Relaxed structures: I-43d Th3P4(110) on I-42d CuAlTe2(110)

1 cell of Th3P4(110) on 1 of CuAlTe2(110), with [1-11] along [1-11]; the film is strained by −1.6% and −2.2% in the plane and +1.9% along its normal. The learned potential PET-MAD placed the film on the substrate, for up to three pairs of terminations. DFT then relaxed up to 6 Å on each side of the interface, with the rest of the substrate held and the rest of the film rigid, and the same atoms of each slab alone.

The interface (9 Al, 9 Cu, 32 P, 18 Te and 24 Th atoms), relaxed in r2SCAN+rVV10:
92
Lattice="7.3394 0 0 -2.4061 6.9338 0 0 0 57.6" pbc="T T F"
Te -0.092 2.566 6.968
Te 2.344 6.087 7.31
Cu 6.935 0.307 8.009
Al 1.873 3.648 8.101
Cu -0.842 3.397 9.262
Al 3.651 0.074 9.474
Te 3.84 2.682 9.499
Te -1.187 5.999 9.482
Cu 2.492 3.472 11.543
Te 0.058 2.599 11.561
Te 2.444 6.05 11.633
Al 4.923 6.899 11.604
Cu 3.67 0 13.72
Te 3.663 2.569 13.682
Al -1.203 3.467 13.72
Te -1.166 6.098 13.758
Cu 0 0 15.848
Al 2.467 3.467 15.848
Te 2.504 6.098 15.81
Te -0.007 2.569 15.886
Te -1.21 6.036 17.937
Al 3.67 0 17.975
Te 3.707 2.631 18.013
Cu -1.203 3.467 17.975
Te 0.012 2.61 20.104
Cu 2.458 3.437 20.131
Te 2.474 6.017 20.097
Al 4.932 6.92 20.075
Cu 3.667 0.117 22.07
Te -1.082 6.028 22.139
Te 3.609 2.651 22.305
Al 6.127 3.389 22.312
Te 2.445 6.251 24.176
Cu -2.196 6.714 24.306
Te 0.005 2.417 24.473
Al 2.366 3.611 24.493
P -1.008 5.557 25.894
P 2.727 3.264 26.798
Th 3.779 5.939 26.893
Th 2.592 0.503 27.554
Th -0.031 3.621 27.873
P 5.336 1.56 28.042
P 1.822 5.578 29.048
P -1.769 5.635 29.079
Th 3.794 3.426 29.845
P 1.519 1.684 29.936
Th 6.222 0.44 30.569
P -0.896 3.346 31.152
Th 0.105 6.044 31.339
P 3.997 1.494 32.145
P 2.793 4.96 32.112
Th 1.303 2.589 32.913
P -2.119 6.817 33.105
Th 4.979 3.896 33.686
P 0.322 5.079 34.271
Th 2.544 6.927 34.461
P 3.034 2.18 35.227
P -0.636 2.181 35.261
Th -1.125 6.927 36.029
P 3.99 5.079 36.221
Th 1.31 3.892 36.804
P 1.549 6.815 37.384
Th 4.973 2.589 37.576
P 0.326 1.493 38.343
P -0.876 4.961 38.377
Th 3.769 6.056 39.145
P 2.754 3.35 39.337
Th 2.512 0.429 39.918
P 5.195 1.612 40.503
Th 0.078 3.46 40.693
P -1.838 5.647 41.459
P 1.831 5.648 41.493
Th 3.748 3.46 42.261
P 1.523 1.612 42.453
Th 6.183 0.425 43.035
P -0.918 3.348 43.616
Th 0.101 6.056 43.808
P 3.997 1.494 44.609
P 2.793 4.96 44.575
Th 1.302 2.595 45.35
P -2.093 6.835 45.561
Th 4.997 3.926 46.17
P 0.286 5.16 46.707
Th 2.564 6.871 46.879
P -0.624 2.142 47.611
P 3.07 2.166 47.624
Th 1.263 0.168 48.657
P 4.25 5.003 48.823
Th 1.408 4.035 49.079
Th 5.073 2.374 49.835
P 1.489 6.763 49.81
P 0.364 2.068 50.715

The strained slab of I-43d Th3P4(110) alone (32 P and 24 Th atoms), relaxed in r2SCAN+rVV10:
56
Lattice="7.3394 0 0 -2.4061 6.9338 0 0 0 38.4" pbc="T T F"
P -0.798 5.46 6.817
Th 3.9 5.771 7.667
P 2.697 3.224 7.768
Th 2.637 0.495 8.474
P 5.482 1.439 8.708
Th 0.079 3.581 8.915
P -1.789 5.578 9.897
P 1.918 5.586 9.906
Th 3.79 3.373 10.687
P 1.524 1.609 10.864
Th 6.225 0.397 11.386
P -0.882 3.309 11.974
Th 0.125 6.01 12.189
P 4.015 1.45 12.988
P 2.81 4.916 12.954
Th 1.32 2.545 13.755
P -2.101 6.773 13.948
Th 4.996 3.852 14.529
P 0.339 5.035 15.114
Th 2.562 6.883 15.304
P -0.619 2.137 16.104
P 3.052 2.136 16.069
Th -1.108 6.883 16.871
P 4.007 5.035 17.063
Th 1.328 3.848 17.646
P 1.566 6.771 18.227
Th 4.991 2.545 18.419
P 0.344 1.449 19.186
P -0.858 4.917 19.22
Th 3.787 6.012 19.987
P 2.772 3.306 20.18
Th 2.53 0.385 20.761
P 5.212 1.569 21.346
Th 0.095 3.416 21.536
P -1.821 5.603 22.301
P 1.848 5.604 22.335
Th 3.765 3.416 23.103
P 1.541 1.568 23.295
Th 6.2 0.381 23.878
P -0.901 3.304 24.459
Th 0.118 6.012 24.651
P 2.81 4.916 25.418
P 4.015 1.45 25.452
Th 1.32 2.551 26.192
P -2.075 6.791 26.404
Th 5.015 3.882 27.013
P 0.304 5.116 27.549
Th 2.581 6.827 27.722
P -0.607 2.098 28.453
P 3.088 2.122 28.467
Th 1.28 0.124 29.499
P 4.267 4.96 29.666
Th 1.425 3.992 29.921
Th 5.091 2.33 30.678
P 1.506 6.719 30.653
P 0.381 2.024 31.558
